Relaxed structures from a DFT study of a free-standing (001) film of 6 cation layers cut from θ (C2/m) Al2O3; indexed on a 11.8 × 2.9 × 5.6 Å cell, 2×1 cell, with 5 H2O taken up on each face per 34 Å² cell

They can include metastable forms, forms that only their symmetry keeps from distorting, and reference structures, such as a clean host or a free molecule. Many lattices were held, and may come from another functional. Learned potentials proposed many of the starting structures, and made any amorphous part.

A film (24 Al, 20 H and 46 O atoms), relaxed in r2SCAN+rVV10:
90
Lattice="5.8074 0 0 1.4518 5.8857 0 0 0 37.1" pbc="T T F"
H 2.402 0.773 6.992
O 2.323 0.125 7.696
H 3.125 4.391 7.941
H 5.264 4.995 8.108
O 2.781 3.563 8.332
H 1.819 3.72 8.321
H 2.007 0.636 8.506
O 6.083 4.807 8.604
H 6.248 5.704 8.979
H 3.824 1.92 9.329
H 0.512 1.639 9.532
O 1.424 1.403 9.782
O 4.494 1.396 9.784
H 2.886 3.689 10.053
H 5.818 3.991 10.102
O 2.905 3.679 11.038
O 5.805 3.679 11.035
Al 1.441 0.906 11.454
Al 4.349 0.932 11.46
O 7.242 5.847 11.725
O 4.354 5.858 11.706
Al 1.448 4.029 12.121
Al 4.356 4.039 12.119
O 1.444 2.178 12.745
O 4.353 2.188 12.749
O 2.9 4.185 13.455
O 5.803 4.181 13.466
Al 2.9 2.342 14.085
Al 5.804 2.342 14.089
O 2.9 0.506 14.412
O 5.804 0.508 14.419
Al 2.9 5.461 14.715
Al 5.804 5.461 14.717
O 1.45 2.672 15.226
O 4.35 2.671 15.228
O 2.901 5.056 16.418
O 5.804 5.057 16.42
Al 1.449 2.269 16.932
Al 4.352 2.269 16.932
O 2.9 1.329 17.222
O 5.804 1.329 17.222
Al 1.449 5.38 17.553
Al 4.352 5.38 17.554
O 1.449 3.553 18.184
O 4.353 3.552 18.185
O 2.901 5.54 18.908
O 5.805 5.539 18.909
Al 2.902 3.712 19.54
Al 5.806 3.712 19.54
O 2.902 1.878 19.872
O 5.806 1.877 19.872
Al 1.451 0.938 20.161
Al 4.354 0.937 20.162
O 1.451 4.034 20.673
O 4.354 4.035 20.675
O 1.453 0.534 21.866
O 4.353 0.533 21.867
Al 1.451 3.627 22.376
Al 4.355 3.628 22.379
O 2.903 2.697 22.681
O 5.807 2.695 22.675
Al 2.904 0.861 23.008
Al 5.807 0.861 23.005
O 1.453 4.908 23.627
O 4.356 4.904 23.638
O 1.451 1.015 24.344
O 4.359 1.025 24.349
Al 2.9 5.049 24.974
Al 5.808 5.06 24.973
O 2.902 3.231 25.388
O 5.821 3.242 25.369
Al 1.454 2.271 25.633
Al 4.362 2.297 25.64
O 1.451 5.41 26.058
O 4.35 5.41 26.055
H 1.439 5.099 26.992
H 4.37 5.397 27.041
O 1.311 1.809 27.31
O 4.379 1.801 27.312
H 5.291 1.565 27.563
H 1.982 1.284 27.763
H 1.016 3.385 28.113
O 1.178 4.283 28.487
H 3.797 2.565 28.595
H 5.439 5.364 28.771
O 4.477 5.521 28.76
H 1.995 4.098 28.989
H 4.132 4.695 29.154
O 3.482 3.074 29.405
H 3.402 2.425 30.108

A film (24 Al, 20 H and 46 O atoms), relaxed in r2SCAN+rVV10:
90
Lattice="5.8074 0 0 1.4518 5.8857 0 0 0 36.7" pbc="T T F"
H 5.308 0.769 6.983
O 5.23 0.122 7.688
H 6.034 4.388 7.937
H 2.364 4.991 8.097
O 5.691 3.559 8.33
H 4.729 3.712 8.316
H 4.914 0.634 8.497
O 3.183 4.803 8.593
H 3.348 5.699 8.97
H 0.924 1.919 9.319
H 3.417 1.637 9.522
O 1.593 1.393 9.774
O 4.33 1.403 9.773
H 5.792 3.686 10.043
H 2.916 3.988 10.091
O 2.901 3.677 11.025
O 5.81 3.677 11.029
Al 4.346 0.905 11.444
Al 1.447 0.931 11.451
O 4.339 5.846 11.715
O 1.451 5.856 11.696
Al 1.453 4.038 12.109
Al 4.352 4.028 12.11
O 1.45 2.187 12.739
O 4.349 2.177 12.734
O 5.804 4.183 13.444
O 2.899 4.179 13.455
Al 2.901 2.341 14.077
Al 5.804 2.341 14.074
O 2.9 0.507 14.407
O 5.804 0.505 14.4
Al 2.9 5.46 14.704
Al 5.804 5.46 14.703
O 1.447 2.669 15.215
O 4.354 2.67 15.215
O 2.9 5.054 16.407
O 5.804 5.054 16.406
Al 1.448 2.266 16.919
Al 4.352 2.266 16.919
O 2.9 1.327 17.209
O 5.804 1.326 17.209
Al 1.448 5.377 17.541
Al 4.352 5.378 17.54
O 1.449 3.55 18.171
O 4.353 3.55 18.171
O 2.902 5.537 18.895
O 5.805 5.537 18.895
Al 2.902 3.709 19.525
Al 5.805 3.709 19.525
O 2.902 1.875 19.857
O 5.805 1.875 19.856
Al 1.45 0.936 20.146
Al 4.353 0.936 20.147
O 1.45 4.031 20.658
O 4.354 4.03 20.66
O 1.452 0.534 21.85
O 4.355 0.535 21.853
Al 1.451 3.623 22.36
Al 4.355 3.622 22.363
O 2.902 2.693 22.668
O 5.807 2.692 22.663
Al 2.903 0.858 22.991
Al 5.807 0.858 22.991
O 1.454 4.903 23.609
O 4.355 4.904 23.611
O 1.452 1.016 24.329
O 4.356 1.017 24.341
Al 2.901 5.05 24.953
Al 5.804 5.054 24.956
O 2.919 3.228 25.384
O 5.813 3.235 25.363
Al 1.458 2.281 25.612
Al 4.366 2.269 25.65
O 1.448 5.401 26.038
O 4.35 5.428 26.04
H 1.435 5.064 26.971
H 4.314 5.056 26.961
O 1.369 1.802 27.294
O 4.438 1.821 27.349
H 5.363 1.568 27.538
H 2.1 1.277 27.633
H 1.312 3.366 28.222
H 4.377 3.435 28.297
O 4.076 4.358 28.423
O 1.463 4.304 28.469
H 2.442 4.34 28.614
H 4.129 0.831 29
H 4.654 4.874 29.054
H 6.355 5.513 29.529
O 4.119 0.175 29.717

A film (24 Al, 20 H and 46 O atoms), relaxed in r2SCAN+rVV10:
90
Lattice="5.8074 0 0 1.4518 5.8857 0 0 0 36.7" pbc="T T F"
O 4.096 3.005 6.989
H 4.887 3.548 7.161
H 3.198 4.201 7.641
H 4.11 2.359 7.716
H 6.79 4.73 8.07
O 5.812 4.756 8.218
O 2.627 4.733 8.267
H 2.93 5.656 8.366
H 5.66 5.69 8.483
H 5.354 1.571 9.14
H 2.079 1.981 9.08
O 1.4 1.37 9.379
O 4.419 1.389 9.361
H 2.869 4.04 9.734
H 5.794 3.997 9.717
O 2.901 3.655 10.649
O 5.811 3.669 10.654
Al 1.464 0.915 11.069
Al 4.368 0.916 11.052
O 1.467 5.844 11.326
O 4.369 5.844 11.311
Al 1.453 4.028 11.742
Al 4.359 4.022 11.733
O 1.459 2.176 12.359
O 4.359 2.173 12.353
O 2.911 4.174 13.081
O 5.812 4.172 13.082
Al 2.909 2.334 13.7
Al 5.812 2.333 13.7
O 2.908 0.499 14.024
O 5.812 0.499 14.027
Al 2.908 5.455 14.33
Al 5.811 5.455 14.33
O 1.457 2.659 14.84
O 4.36 2.658 14.839
O 2.908 5.047 16.033
O 5.811 5.048 16.032
Al 1.455 2.258 16.544
Al 4.359 2.258 16.544
O 2.907 1.318 16.834
O 5.811 1.318 16.834
Al 1.456 5.37 17.166
Al 4.36 5.37 17.166
O 1.456 3.542 17.796
O 4.36 3.542 17.796
O 2.908 5.529 18.52
O 5.811 5.528 18.52
Al 2.908 3.701 19.15
Al 5.811 3.701 19.15
O 2.908 1.867 19.481
O 5.811 1.866 19.482
Al 1.456 0.927 19.771
Al 4.359 0.927 19.772
O 1.457 4.024 20.283
O 4.36 4.024 20.285
O 1.459 0.523 21.475
O 4.359 0.522 21.476
Al 1.457 3.617 21.985
Al 4.361 3.617 21.987
O 2.909 2.686 22.29
O 5.813 2.685 22.283
Al 5.812 0.85 22.613
Al 2.909 0.85 22.617
O 1.459 4.898 23.235
O 4.362 4.894 23.246
O 1.457 1.005 23.952
O 4.366 1.014 23.956
Al 2.907 5.04 24.582
Al 5.815 5.049 24.58
O 2.909 3.221 24.994
O 5.828 3.231 24.975
Al 1.461 2.261 25.239
Al 4.369 2.286 25.246
O 1.459 5.399 25.665
O 4.357 5.399 25.661
H 1.447 5.088 26.599
H 4.377 5.389 26.647
O 1.318 1.798 26.916
O 4.388 1.788 26.917
H 5.302 1.554 27.167
H 1.988 1.272 27.37
H 1.024 3.376 27.722
O 1.187 4.274 28.097
H 3.809 2.555 28.194
H 5.447 5.362 28.371
O 4.485 5.513 28.358
H 2.006 4.087 28.595
H 4.144 4.685 28.752
O 3.495 3.068 29.004
H 3.423 2.423 29.711
